Relaxed structures: P6/mmm SrAg5(10-10) on C2/c SrSiO3(11-1)

6 cells of SrAg5(10-10) on 2 of SrSiO3(11-1), with [1-210] along [112]; the film is strained by +4.1% and −4.0% in the plane and +0.1% along its normal. The learned potential PET-MAD placed the film on the substrate, for up to three pairs of terminations. DFT then relaxed up to 6 Å on each side of the interface, with the rest of the substrate held and the rest of the film rigid, and the same atoms of each slab alone.

The interface (90 Ag, 144 O, 48 Si and 66 Sr atoms), relaxed in r2SCAN+rVV10:
348
Lattice="-0.0818 10.9422 0 -14.2034 0 0 0 0 51.2" pbc="T T F"
O -11.338 5.192 6.509
O -4.236 5.192 6.509
Si -10.809 6.341 7.437
Si -3.708 6.341 7.437
O -11.064 7.919 7.41
O -3.962 7.919 7.41
O -9.141 6.262 7.676
O -2.039 6.262 7.676
Sr -12.452 3.675 7.984
Sr -5.351 3.675 7.984
Sr -8.815 8.805 8.037
Sr -1.713 8.805 8.037
O -13.687 9.973 8.274
O -6.586 9.973 8.274
O -7.394 4.489 8.645
O -0.292 4.489 8.645
Si -8.189 5.825 8.941
Si -1.088 5.825 8.941
O -11.477 5.9 8.96
O -4.375 5.9 8.96
O -13.425 1.711 9.173
O -6.324 1.711 9.173
Si -13.845 0.181 9.328
Si -6.743 0.181 9.328
O -7.501 7.186 9.442
O -0.399 7.186 9.442
O -8.417 0.215 9.562
O -1.315 0.215 9.562
Sr -12.36 8.245 9.627
Sr -5.258 8.245 9.627
Sr -8.695 2.799 9.959
Sr -1.593 2.799 9.959
O -9.201 5.372 10.196
O -2.099 5.372 10.196
O -10.114 9.213 10.218
O -3.013 9.213 10.218
O -11.154 3.68 10.276
O -4.053 3.68 10.276
Si -10.855 5.262 10.344
Si -3.754 5.262 10.344
Si -9.452 10.546 10.795
Si -2.35 10.546 10.795
O -13.27 10.626 10.79
O -6.169 10.626 10.79
O -10.142 0.874 11.357
O -3.041 0.874 11.357
O -11.241 6.241 11.527
O -4.139 6.241 11.527
Sr -12.258 1.974 11.71
Sr -5.157 1.974 11.71
Sr -8.809 7.397 11.837
Sr -1.707 7.397 11.837
O -8.425 10.067 12.014
O -1.324 10.067 12.014
O -7.653 2.956 12.061
O -0.552 2.956 12.061
Si -13.864 10.011 12.228
Si -6.763 10.011 12.228
O -13.485 8.472 12.299
O -6.384 8.472 12.299
O -7.713 5.61 13.087
O -0.612 5.61 13.087
Si -7.329 4.065 13.158
Si -0.227 4.065 13.158
O -13.448 0.148 13.363
O -6.346 0.148 13.363
O -12.775 4.017 13.379
O -5.673 4.017 13.379
Sr -12.384 6.657 13.585
Sr -5.283 6.657 13.585
Sr -8.854 1.146 13.683
Sr -1.752 1.146 13.683
O -9.947 7.715 13.973
O -2.845 7.715 13.973
O -11 2.249 14.095
O -3.898 2.249 14.095
Si -11.758 3.549 14.62
O -7.968 3.499 14.594
Si -4.656 3.549 14.62
O -0.867 3.499 14.594
O -9.987 10.338 15.027
O -2.885 10.338 15.027
Si -10.334 8.786 15.086
Si -3.232 8.786 15.086
O -11.064 4.88 15.161
O -3.962 4.88 15.161
O -11.989 8.689 15.279
O -4.887 8.689 15.279
Sr -12.343 0.386 15.556
Sr -5.241 0.386 15.556
Sr -8.833 5.857 15.556
Sr -1.731 5.857 15.556
O -12.778 3.025 15.834
O -5.677 3.025 15.834
Si -7.332 2.928 16.027
Si -0.23 2.928 16.027
O -13.703 6.833 15.952
O -6.601 6.833 15.952
O -7.679 1.375 16.086
O -0.577 1.375 16.086
Si -13.009 8.165 16.493
O -9.697 8.214 16.519
Si -5.908 8.165 16.493
O -2.596 8.214 16.519
O -13.767 9.464 17.018
O -6.665 9.464 17.018
O -7.718 3.998 17.14
O -0.617 3.998 17.14
Sr -8.812 10.568 17.43
Sr -1.71 10.568 17.43
Sr -12.383 5.056 17.529
Sr -5.281 5.056 17.529
O -11.238 0.623 17.75
O -4.136 0.623 17.75
O -11.993 7.697 17.735
O -4.891 7.697 17.735
O -9.952 6.104 18.026
O -2.851 6.104 18.026
Si -10.336 7.649 17.955
Si -3.235 7.649 17.955
O -11.282 3.267 18.785
O -4.18 3.267 18.785
Si -10.898 1.722 18.856
Si -3.796 1.722 18.856
O -9.241 1.674 19.076
O -2.14 1.674 19.076
O -9.997 8.748 19.061
O -2.895 8.748 19.061
Sr -8.851 4.315 19.282
Sr -1.749 4.315 19.282
Sr -12.505 9.745 19.381
Sr -5.403 9.745 19.381
O -13.516 5.372 19.671
O -6.414 5.372 19.671
O -7.549 10.849 19.793
O -0.447 10.849 19.793
O -11.537 1.157 20.292
Si -8.225 1.206 20.318
O -4.435 1.157 20.292
Si -1.123 1.206 20.318
O -13.556 7.995 20.725
O -6.454 7.995 20.725
Si -13.902 6.443 20.783
Si -6.801 6.443 20.783
O -7.531 2.537 20.858
O -0.429 2.537 20.858
O -8.456 6.346 20.976
O -1.354 6.346 20.976
Sr -12.401 3.514 21.254
Sr -5.3 3.514 21.254
Sr -8.891 8.985 21.254
Sr -1.79 8.985 21.254
O -9.245 0.682 21.532
O -2.143 0.682 21.532
O -10.17 4.491 21.65
O -3.068 4.491 21.65
Si -10.9 0.585 21.725
Si -3.799 0.585 21.725
O -11.329 9.975 21.784
O -4.227 9.975 21.784
Si -9.476 5.822 22.191
Si -2.374 5.822 22.191
O -13.266 5.872 22.217
O -6.164 5.872 22.217
O -10.234 7.122 22.716
O -3.132 7.122 22.716
O -11.287 1.656 22.837
O -4.185 1.656 22.837
Sr -12.38 8.225 23.128
Sr -5.278 8.225 23.128
Sr -8.85 2.713 23.226
Sr -1.748 2.713 23.226
O -8.46 5.354 23.432
O -1.358 5.354 23.432
O -7.786 9.223 23.448
O -0.684 9.223 23.448
O -13.521 3.761 23.724
O -6.419 3.761 23.724
Si -13.905 5.306 23.652
Si -6.803 5.306 23.652
O -7.76 0.905 24.492
O -0.639 0.921 24.509
Si -7.436 10.311 24.571
Si -0.342 10.313 24.559
O -5.777 10.265 24.749
O -13.562 6.405 24.757
O -6.457 6.393 24.772
O -12.891 10.254 24.767
Sr -12.39 1.979 24.985
Sr -5.321 1.993 24.97
Sr -8.97 7.422 25.069
Sr -1.871 7.365 25.102
O -3.063 3.238 25.163
O -9.972 3.098 25.296
O -3.994 8.48 25.418
O -11.133 8.482 25.498
O -0.963 9.739 25.998
Si -11.875 9.795 26.009
Si -4.727 9.784 25.954
O -8.025 9.764 26.055
Si -10.348 4.139 26.432
Si -3.352 4.131 26.441
O -10.061 5.715 26.439
O -11.087 0.189 26.503
O -3.939 0.169 26.488
O -11.987 3.998 26.645
O -2.995 5.69 26.566
O -5.011 4.072 26.727
Sr -12.543 6.61 26.922
Sr -8.849 1.123 26.969
Sr -1.686 1.118 26.972
Sr -5.375 6.62 26.964
O -5.706 9.237 27.19
O -12.877 9.302 27.261
O -6.599 2.086 27.359
O -7.717 7.587 27.441
Si -0.336 9.168 27.439
O -13.605 2.136 27.457
O -0.672 7.614 27.452
Si -7.354 9.141 27.467
O -2.663 3.31 27.689
O -9.639 3.573 27.817
Si -12.984 3.547 27.916
Si -5.949 3.431 27.96
O -13.86 4.832 28.179
O -6.817 4.607 28.591
O -0.759 10.213 28.56
O -7.616 10.1 28.707
Sr -5.243 0.383 28.767
Sr -8.823 5.897 28.765
Sr -12.422 0.499 28.865
Sr -1.638 5.885 28.925
O -10.106 1.353 29.112
O -4.865 2.897 29.088
Si -3.209 2.824 29.195
Si -10.249 2.927 29.223
O -11.903 3.272 29.177
O -2.851 1.259 29.264
O -2.644 3.968 30.118
O -9.597 3.804 30.39
Sr -2.036 10.27 30.702
Sr -7.476 9.497 31.299
Sr -7.236 3.923 31.436
Ag -4.676 7.349 31.488
Sr -11.793 4.199 31.68
Ag -9.494 1.116 31.815
Ag -14.138 6.816 31.815
Ag -9.502 6.915 31.797
Ag -4.777 1.006 31.906
Ag -13.928 1.29 31.857
Sr -11.841 9.352 32.036
Sr -2.15 4.112 32.306
Ag -2.37 7.223 33.143
Ag -7.021 6.771 33.233
Ag -2.284 1.147 33.415
Ag -7.077 1.262 33.37
Ag -11.726 1.39 33.482
Ag -11.792 6.695 33.572
Ag -4.634 2.737 34.149
Ag -4.606 5.501 34.068
Ag -9.348 2.667 34.235
Ag -9.357 5.388 34.182
Ag -4.778 8.218 34.179
Ag -14.155 2.685 34.274
Ag -14.193 5.441 34.288
Ag -9.427 8.114 34.293
Ag -14.156 8.156 34.28
Ag -14.157 10.883 34.273
Ag -9.493 10.854 34.252
Ag -4.68 0.022 34.415
Ag -6.978 4.078 34.875
Ag -7.108 9.526 34.931
Ag -2.361 9.531 34.895
Ag -11.753 4.03 34.989
Ag -11.815 9.521 35.146
Ag -2.334 4.053 35.283
Sr -11.761 1.318 36.694
Sr -7.026 1.318 36.694
Sr -2.292 1.318 36.694
Ag -14.149 4.054 36.694
Ag -9.414 4.054 36.694
Ag -4.68 4.054 36.694
Sr -11.801 6.789 36.694
Sr -7.067 6.789 36.694
Sr -2.333 6.789 36.694
Ag -14.189 9.525 36.694
Ag -9.455 9.525 36.694
Ag -4.721 9.525 36.694
Ag -11.781 4.054 38.354
Ag -7.047 4.054 38.354
Ag -2.312 4.054 38.354
Ag -11.822 9.525 38.354
Ag -7.088 9.525 38.354
Ag -2.353 9.525 38.354
Ag -14.138 2.686 39.162
Ag -9.404 2.686 39.162
Ag -4.669 2.686 39.162
Ag -14.159 5.422 39.162
Ag -9.424 5.422 39.162
Ag -4.69 5.422 39.162
Ag -14.179 8.157 39.162
Ag -9.445 8.157 39.162
Ag -4.71 8.157 39.162
Ag -14.2 10.893 39.162
Ag -9.465 10.893 39.162
Ag -4.731 10.893 39.162
Ag -11.761 1.318 39.972
Ag -7.027 1.318 39.972
Ag -2.292 1.318 39.972
Ag -11.802 6.789 39.972
Ag -7.067 6.789 39.972
Ag -2.333 6.789 39.972
Ag -14.129 1.32 41.605
Ag -9.395 1.32 41.605
Ag -4.66 1.32 41.605
Sr -11.786 4.054 41.602
Sr -7.051 4.054 41.602
Sr -2.317 4.054 41.602
Ag -14.17 6.791 41.605
Ag -9.436 6.791 41.605
Ag -4.701 6.791 41.605
Sr -11.826 9.525 41.602
Sr -7.092 9.525 41.602
Sr -2.357 9.525 41.602
Ag -11.764 1.321 43.403
Ag -7.029 1.321 43.403
Ag -2.295 1.321 43.403
Ag -11.805 6.792 43.403
Ag -7.07 6.792 43.403
Ag -2.336 6.792 43.403
Ag -14.143 2.711 44.016
Ag -9.409 2.711 44.016
Ag -4.675 2.711 44.016
Ag -14.159 5.399 44.015
Ag -9.425 5.399 44.015
Ag -4.691 5.399 44.015
Ag -14.184 8.182 44.016
Ag -9.45 8.182 44.016
Ag -4.715 8.182 44.016
Ag -14.2 10.87 44.015
Ag -9.466 10.87 44.015
Ag -4.731 10.87 44.015
Ag -11.786 4.055 44.686
Ag -7.051 4.055 44.686
Ag -2.317 4.055 44.686
Ag -11.827 9.526 44.686
Ag -7.092 9.526 44.686
Ag -2.358 9.526 44.686

The strained slab of P6/mmm SrAg5(10-10) alone (90 Ag and 18 Sr atoms), relaxed in r2SCAN+rVV10:
108
Lattice="-0.0818 10.9422 0 -14.2034 0 0 0 0 25.92" pbc="T T F"
Ag -14.131 1.28 6.538
Ag -9.397 1.284 6.538
Ag -4.661 1.277 6.538
Sr -11.779 4.017 6.477
Sr -7.045 4.018 6.478
Sr -2.307 4.019 6.479
Ag -14.172 6.753 6.538
Ag -9.437 6.754 6.538
Ag -4.703 6.753 6.538
Sr -11.821 9.49 6.478
Sr -7.084 9.489 6.477
Sr -2.353 9.489 6.476
Ag -11.764 1.283 8.171
Ag -7.03 1.283 8.17
Ag -2.295 1.282 8.171
Ag -11.805 6.752 8.17
Ag -7.071 6.754 8.17
Ag -2.337 6.755 8.171
Ag -14.142 2.66 8.939
Ag -9.407 2.658 8.942
Ag -4.672 2.661 8.937
Ag -14.163 5.378 8.941
Ag -9.427 5.376 8.941
Ag -4.694 5.378 8.942
Ag -14.182 8.131 8.941
Ag -9.448 8.129 8.941
Ag -4.714 8.132 8.94
Ag -14.203 10.849 8.944
Ag -9.469 10.847 8.94
Ag -4.735 10.85 8.945
Ag -11.785 4.018 9.733
Ag -7.05 4.017 9.734
Ag -2.316 4.018 9.734
Ag -11.825 9.488 9.734
Ag -7.091 9.488 9.734
Ag -2.356 9.488 9.733
Sr -11.762 1.281 11.402
Sr -7.028 1.281 11.402
Sr -2.293 1.281 11.402
Ag -14.15 4.017 11.401
Ag -9.416 4.017 11.401
Ag -4.681 4.017 11.401
Sr -11.803 6.752 11.402
Sr -7.068 6.752 11.402
Sr -2.334 6.752 11.402
Ag -14.191 9.488 11.401
Ag -9.457 9.488 11.401
Ag -4.722 9.488 11.401
Ag -11.783 4.017 13.062
Ag -7.048 4.017 13.062
Ag -2.314 4.017 13.062
Ag -11.824 9.488 13.062
Ag -7.089 9.488 13.062
Ag -2.355 9.488 13.062
Ag -14.14 2.649 13.87
Ag -9.405 2.649 13.87
Ag -4.671 2.649 13.87
Ag -14.16 5.385 13.87
Ag -9.426 5.385 13.87
Ag -4.691 5.385 13.87
Ag -14.181 8.12 13.87
Ag -9.446 8.12 13.87
Ag -4.712 8.12 13.87
Ag -14.201 10.856 13.87
Ag -9.467 10.856 13.87
Ag -4.732 10.856 13.87
Ag -11.763 1.281 14.68
Ag -7.028 1.281 14.68
Ag -2.294 1.281 14.68
Ag -11.804 6.752 14.68
Ag -7.069 6.752 14.68
Ag -2.335 6.752 14.68
Ag -14.131 1.283 16.313
Ag -9.396 1.283 16.313
Ag -4.662 1.283 16.313
Sr -11.787 4.017 16.309
Sr -7.053 4.017 16.309
Sr -2.318 4.017 16.309
Ag -14.172 6.754 16.313
Ag -9.437 6.754 16.313
Ag -4.703 6.754 16.313
Sr -11.828 9.488 16.309
Sr -7.093 9.488 16.309
Sr -2.359 9.488 16.309
Ag -11.765 1.284 18.111
Ag -7.031 1.284 18.111
Ag -2.296 1.284 18.111
Ag -11.806 6.755 18.111
Ag -7.072 6.755 18.111
Ag -2.337 6.755 18.111
Ag -14.145 2.674 18.724
Ag -9.411 2.674 18.724
Ag -4.676 2.674 18.724
Ag -14.161 5.362 18.723
Ag -9.427 5.362 18.723
Ag -4.692 5.362 18.723
Ag -14.186 8.145 18.724
Ag -9.451 8.145 18.724
Ag -4.717 8.145 18.724
Ag -14.202 10.833 18.723
Ag -9.467 10.833 18.723
Ag -4.733 10.833 18.723
Ag -11.787 4.018 19.394
Ag -7.053 4.018 19.394
Ag -2.319 4.018 19.394
Ag -11.828 9.489 19.394
Ag -7.094 9.489 19.394
Ag -2.359 9.489 19.394

The interface (90 Ag, 144 O, 48 Si and 66 Sr atoms), relaxed in r2SCAN+rVV10:
348
Lattice="-0.0818 10.9422 0 -14.2034 0 0 0 0 51.2" pbc="T T F"
O -11.338 5.192 6.67
O -4.236 5.192 6.67
Si -10.809 6.341 7.599
Si -3.708 6.341 7.599
O -11.064 7.919 7.571
O -3.962 7.919 7.571
O -9.141 6.262 7.838
O -2.039 6.262 7.838
Sr -12.452 3.675 8.145
Sr -5.351 3.675 8.145
Sr -8.815 8.805 8.198
Sr -1.713 8.805 8.198
O -13.687 9.973 8.436
O -6.586 9.973 8.436
O -7.394 4.489 8.806
O -0.292 4.489 8.806
Si -8.189 5.825 9.102
Si -1.088 5.825 9.102
O -11.477 5.9 9.121
O -4.375 5.9 9.121
O -13.425 1.711 9.334
O -6.324 1.711 9.334
Si -13.845 0.181 9.489
Si -6.743 0.181 9.489
O -7.501 7.186 9.603
O -0.399 7.186 9.603
O -8.417 0.215 9.723
O -1.315 0.215 9.723
Sr -12.36 8.245 9.788
Sr -5.258 8.245 9.788
Sr -8.695 2.799 10.12
Sr -1.593 2.799 10.12
O -11.154 3.68 10.438
O -4.053 3.68 10.438
O -9.201 5.372 10.358
O -2.099 5.372 10.358
O -10.114 9.213 10.379
O -3.013 9.213 10.379
Si -10.855 5.262 10.505
Si -3.754 5.262 10.505
Si -9.452 10.546 10.957
Si -2.35 10.546 10.957
O -13.27 10.626 10.951
O -6.169 10.626 10.951
O -10.142 0.874 11.519
O -3.041 0.874 11.519
O -11.241 6.241 11.688
O -4.139 6.241 11.688
Sr -12.258 1.974 11.871
Sr -5.157 1.974 11.871
Sr -8.809 7.397 11.998
Sr -1.707 7.397 11.998
O -7.653 2.956 12.223
O -0.552 2.956 12.223
O -8.425 10.067 12.176
O -1.324 10.067 12.176
Si -13.864 10.011 12.389
Si -6.763 10.011 12.389
O -13.485 8.472 12.46
O -6.384 8.472 12.46
O -7.713 5.61 13.249
O -0.612 5.61 13.249
Si -7.329 4.065 13.32
Si -0.227 4.065 13.32
O -13.448 0.148 13.525
O -6.346 0.148 13.525
O -12.775 4.017 13.54
O -5.673 4.017 13.54
Sr -12.384 6.657 13.746
Sr -5.283 6.657 13.746
Sr -8.854 1.146 13.844
Sr -1.752 1.146 13.844
O -9.947 7.715 14.135
O -2.845 7.715 14.135
O -11 2.249 14.256
O -3.898 2.249 14.256
Si -11.758 3.549 14.782
O -7.968 3.499 14.755
Si -4.656 3.549 14.782
O -0.867 3.499 14.755
Si -10.334 8.786 15.247
Si -3.232 8.786 15.247
O -9.987 10.338 15.188
O -2.885 10.338 15.188
O -11.064 4.88 15.322
O -3.962 4.88 15.322
O -11.989 8.689 15.44
O -4.887 8.689 15.44
Sr -12.343 0.386 15.718
Sr -5.241 0.386 15.718
Sr -8.833 5.857 15.718
Sr -1.731 5.857 15.718
O -12.778 3.025 15.996
O -5.677 3.025 15.996
O -13.703 6.833 16.113
O -6.601 6.833 16.113
O -7.679 1.375 16.247
O -0.577 1.375 16.247
Si -7.332 2.928 16.189
Si -0.23 2.928 16.189
Si -13.009 8.165 16.654
O -9.697 8.214 16.68
Si -5.908 8.165 16.654
O -2.596 8.214 16.68
O -13.767 9.464 17.18
O -6.665 9.464 17.18
O -7.718 3.998 17.301
O -0.617 3.998 17.301
Sr -8.812 10.568 17.591
Sr -1.71 10.568 17.591
Sr -12.383 5.056 17.69
Sr -5.281 5.056 17.69
O -11.238 0.623 17.911
O -4.136 0.623 17.911
O -11.993 7.697 17.896
O -4.891 7.697 17.896
Si -10.336 7.649 18.116
Si -3.235 7.649 18.116
O -9.952 6.104 18.187
O -2.851 6.104 18.187
O -11.282 3.267 18.946
O -4.18 3.267 18.946
Si -10.898 1.722 19.017
Si -3.796 1.722 19.017
O -9.241 1.674 19.238
O -2.14 1.674 19.238
O -9.997 8.748 19.222
O -2.895 8.748 19.222
Sr -8.851 4.315 19.444
Sr -1.749 4.315 19.444
Sr -12.505 9.745 19.542
Sr -5.403 9.745 19.542
O -13.516 5.372 19.832
O -6.414 5.372 19.832
O -7.549 10.849 19.954
O -0.447 10.849 19.954
O -11.537 1.157 20.453
Si -8.225 1.206 20.479
O -4.435 1.157 20.453
Si -1.123 1.206 20.479
Si -13.902 6.443 20.945
Si -6.801 6.443 20.945
O -13.556 7.995 20.886
O -6.454 7.995 20.886
O -7.531 2.537 21.02
O -0.429 2.537 21.02
O -8.456 6.346 21.138
O -1.354 6.346 21.138
Sr -12.401 3.514 21.416
Sr -5.3 3.514 21.416
Sr -8.891 8.985 21.416
Sr -1.79 8.985 21.416
O -9.245 0.682 21.693
O -2.143 0.682 21.693
O -10.17 4.491 21.811
O -3.068 4.491 21.811
Si -10.9 0.585 21.886
Si -3.799 0.585 21.886
O -11.329 9.975 21.945
O -4.227 9.975 21.945
Si -9.476 5.822 22.352
Si -2.374 5.822 22.352
O -13.266 5.872 22.378
O -6.164 5.872 22.378
O -10.234 7.122 22.877
O -3.132 7.122 22.877
O -11.287 1.656 22.999
O -4.185 1.656 22.999
Sr -12.38 8.225 23.289
Sr -5.278 8.225 23.289
Sr -8.85 2.713 23.387
Sr -1.748 2.713 23.387
O -8.46 5.354 23.593
O -1.358 5.354 23.593
O -7.786 9.223 23.609
O -0.684 9.223 23.609
Si -13.905 5.306 23.814
Si -6.803 5.306 23.814
O -13.521 3.761 23.885
O -6.419 3.761 23.885
O -7.759 0.905 24.666
O -0.648 0.914 24.666
Si -7.455 10.306 24.737
Si -0.351 10.311 24.731
O -13.573 6.414 24.914
O -6.472 6.411 24.917
O -12.897 10.256 24.952
O -5.793 10.257 24.952
Sr -12.408 1.976 25.145
Sr -5.334 1.96 25.135
Sr -8.985 7.407 25.26
Sr -1.877 7.402 25.255
O -9.982 3.148 25.451
O -2.879 3.118 25.455
O -11.118 8.497 25.644
O -4.005 8.491 25.612
O -8.062 9.696 26.167
O -0.976 9.709 26.154
Si -11.885 9.782 26.189
Si -4.764 9.771 26.17
Si -10.38 4.146 26.618
Si -3.293 4.119 26.611
O -11.133 0.174 26.749
O -4.005 0.16 26.74
O -10.085 5.723 26.689
O -3.006 5.699 26.668
O -12.032 4.015 26.767
O -4.94 3.976 26.77
Sr -12.558 6.617 27.053
Sr -5.46 6.582 27.051
Sr -1.749 1.147 27.208
Sr -8.877 1.112 27.282
O -12.873 9.202 27.411
O -5.736 9.184 27.4
O -6.629 2.124 27.503
O -13.7 2.167 27.55
Si -7.411 9.189 27.63
Si -0.347 9.205 27.627
O -7.798 7.643 27.733
O -0.746 7.663 27.729
O -9.741 3.522 28.009
Si -5.958 3.487 28.011
O -2.649 3.505 28.006
Si -13.055 3.562 28.015
O -6.749 4.82 28.344
O -13.906 4.873 28.269
O -7.684 10.338 28.677
O -0.637 10.363 28.66
Sr -5.31 0.41 28.979
Sr -12.518 0.484 29.009
Sr -8.74 5.788 29.035
Sr -1.702 5.769 28.975
O -4.957 3.013 29.237
O -12.065 3.241 29.291
O -10.225 1.436 29.47
O -2.932 1.418 29.508
Si -10.426 3.026 29.458
Si -3.313 2.973 29.456
O -9.769 4.016 30.517
O -2.811 4.061 30.499
Ag -1.433 1.267 31.421
Ag -6.221 6.942 31.556
Ag -10.948 6.989 31.608
Ag -10.897 1.335 31.79
Ag -6.159 1.586 31.8
Ag -1.456 7.078 31.798
Ag -3.827 5.602 32.213
Ag -8.589 8.335 32.182
Ag -3.882 8.303 32.241
Ag -13.338 2.792 32.28
Ag -8.554 2.861 32.334
Ag -13.302 5.605 32.254
Ag -13.279 8.312 32.292
Ag -13.292 0.119 32.383
Ag -3.823 0.128 32.383
Ag -8.469 0.157 32.352
Ag -8.563 5.669 32.442
Ag -3.751 2.789 32.51
Ag -10.941 9.685 32.949
Ag -6.233 9.672 32.861
Ag -10.963 4.202 32.977
Ag -6.176 4.245 32.979
Ag -1.424 4.274 33.009
Ag -1.513 9.687 32.959
Sr -1.413 1.483 34.678
Ag -13.274 4.208 34.704
Ag -3.809 4.304 34.747
Sr -10.934 6.946 34.723
Sr -6.191 6.962 34.684
Ag -8.579 9.628 34.711
Ag -3.861 9.632 34.735
Sr -10.88 1.467 34.802
Sr -6.172 1.462 34.776
Ag -8.563 4.2 34.755
Sr -1.473 6.95 34.798
Ag -13.326 9.635 34.751
Ag -10.915 4.207 36.386
Ag -6.18 4.207 36.386
Ag -1.446 4.207 36.386
Ag -10.956 9.678 36.386
Ag -6.221 9.678 36.386
Ag -1.487 9.678 36.386
Ag -13.251 0.103 37.194
Ag -8.517 0.103 37.194
Ag -3.782 0.103 37.194
Ag -13.272 2.839 37.194
Ag -8.537 2.839 37.194
Ag -3.803 2.839 37.194
Ag -13.292 5.574 37.194
Ag -8.558 5.574 37.194
Ag -3.823 5.574 37.194
Ag -13.313 8.31 37.194
Ag -8.578 8.31 37.194
Ag -3.844 8.31 37.194
Ag -10.894 1.471 38.004
Ag -6.16 1.471 38.004
Ag -1.426 1.471 38.004
Ag -10.935 6.942 38.004
Ag -6.201 6.942 38.004
Ag -1.466 6.942 38.004
Ag -13.261 1.471 39.663
Ag -8.527 1.471 39.663
Ag -3.793 1.471 39.663
Sr -10.914 4.206 39.663
Sr -6.18 4.206 39.663
Sr -1.446 4.206 39.663
Ag -13.302 6.942 39.663
Ag -8.568 6.942 39.663
Ag -3.833 6.942 39.663
Sr -10.955 9.677 39.663
Sr -6.221 9.677 39.663
Sr -1.486 9.677 39.663
Ag -10.9 1.47 41.308
Ag -6.166 1.47 41.308
Ag -1.431 1.47 41.308
Ag -10.941 6.941 41.308
Ag -6.207 6.941 41.308
Ag -1.472 6.941 41.308
Ag -13.256 0.104 42.113
Ag -8.521 0.104 42.113
Ag -3.787 0.104 42.113
Ag -13.278 2.83 42.115
Ag -8.544 2.83 42.115
Ag -3.809 2.83 42.115
Ag -13.297 5.576 42.113
Ag -8.562 5.576 42.113
Ag -3.828 5.576 42.113
Ag -13.319 8.301 42.115
Ag -8.585 8.301 42.115
Ag -3.85 8.301 42.115
Ag -10.922 4.211 42.89
Ag -6.188 4.211 42.89
Ag -1.453 4.211 42.89
Ag -10.963 9.682 42.89
Ag -6.229 9.682 42.89
Ag -1.494 9.682 42.89
Sr -10.894 1.473 44.54
Sr -6.159 1.473 44.54
Sr -1.425 1.473 44.54
Ag -13.285 4.208 44.531
Ag -8.551 4.208 44.531
Ag -3.816 4.208 44.531
Sr -10.935 6.944 44.54
Sr -6.2 6.944 44.54
Sr -1.466 6.944 44.54
Ag -13.326 9.679 44.531
Ag -8.592 9.679 44.531
Ag -3.857 9.679 44.531

The strained slab of P6/mmm SrAg5(10-10) alone (90 Ag and 18 Sr atoms), relaxed in r2SCAN+rVV10:
108
Lattice="-0.0818 10.9422 0 -14.2034 0 0 0 0 25.92" pbc="T T F"
Ag -10.901 1.448 6.533
Ag -6.167 1.446 6.534
Ag -1.432 1.449 6.535
Ag -10.942 6.918 6.534
Ag -6.207 6.92 6.535
Ag -1.473 6.917 6.534
Ag -13.259 0.107 7.202
Ag -8.525 0.107 7.203
Ag -3.789 0.103 7.198
Ag -13.277 2.792 7.197
Ag -8.543 2.793 7.195
Ag -3.809 2.789 7.199
Ag -13.3 5.577 7.203
Ag -8.565 5.578 7.203
Ag -3.831 5.575 7.2
Ag -13.319 8.263 7.197
Ag -8.585 8.264 7.197
Ag -3.849 8.26 7.201
Ag -10.921 4.183 7.8
Ag -6.187 4.182 7.801
Ag -1.452 4.181 7.802
Ag -10.962 9.654 7.801
Ag -6.227 9.653 7.801
Ag -1.492 9.654 7.8
Sr -10.892 1.446 9.595
Sr -6.161 1.445 9.595
Sr -1.424 1.445 9.596
Ag -13.285 4.18 9.599
Ag -8.55 4.18 9.599
Ag -3.816 4.181 9.599
Sr -10.935 6.917 9.595
Sr -6.199 6.916 9.596
Sr -1.468 6.917 9.595
Ag -13.326 9.652 9.599
Ag -8.591 9.652 9.599
Ag -3.857 9.654 9.599
Ag -10.917 4.18 11.243
Ag -6.183 4.18 11.243
Ag -1.448 4.18 11.243
Ag -10.958 9.651 11.243
Ag -6.224 9.651 11.243
Ag -1.489 9.651 11.243
Ag -13.254 0.077 12.052
Ag -8.519 0.077 12.052
Ag -3.785 0.077 12.052
Ag -13.274 2.812 12.051
Ag -8.54 2.812 12.051
Ag -3.805 2.812 12.051
Ag -13.295 5.548 12.052
Ag -8.56 5.548 12.052
Ag -3.826 5.548 12.052
Ag -13.315 8.284 12.051
Ag -8.581 8.284 12.051
Ag -3.846 8.284 12.051
Ag -10.897 1.444 12.861
Ag -6.163 1.444 12.861
Ag -1.428 1.444 12.861
Ag -10.938 6.915 12.861
Ag -6.204 6.915 12.861
Ag -1.469 6.915 12.861
Ag -13.264 1.445 14.52
Ag -8.53 1.445 14.52
Ag -3.795 1.445 14.52
Sr -10.917 4.18 14.521
Sr -6.182 4.18 14.521
Sr -1.448 4.18 14.521
Ag -13.305 6.916 14.52
Ag -8.57 6.916 14.52
Ag -3.836 6.916 14.52
Sr -10.958 9.651 14.521
Sr -6.223 9.651 14.521
Sr -1.489 9.651 14.521
Ag -10.903 1.443 16.166
Ag -6.168 1.443 16.166
Ag -1.434 1.443 16.166
Ag -10.944 6.914 16.166
Ag -6.209 6.914 16.166
Ag -1.475 6.914 16.166
Ag -13.258 0.078 16.971
Ag -8.524 0.078 16.971
Ag -3.789 0.078 16.971
Ag -13.281 2.804 16.973
Ag -8.546 2.804 16.973
Ag -3.812 2.804 16.973
Ag -13.299 5.549 16.971
Ag -8.565 5.549 16.971
Ag -3.83 5.549 16.971
Ag -13.321 8.275 16.973
Ag -8.587 8.275 16.973
Ag -3.853 8.275 16.973
Ag -10.925 4.184 17.748
Ag -6.19 4.184 17.748
Ag -1.456 4.184 17.748
Ag -10.966 9.655 17.748
Ag -6.231 9.655 17.748
Ag -1.497 9.655 17.748
Sr -10.896 1.447 19.398
Sr -6.162 1.447 19.398
Sr -1.427 1.447 19.398
Ag -13.288 4.181 19.388
Ag -8.553 4.181 19.388
Ag -3.819 4.181 19.388
Sr -10.937 6.918 19.398
Sr -6.203 6.918 19.398
Sr -1.468 6.918 19.398
Ag -13.329 9.652 19.388
Ag -8.594 9.652 19.388
Ag -3.86 9.652 19.388
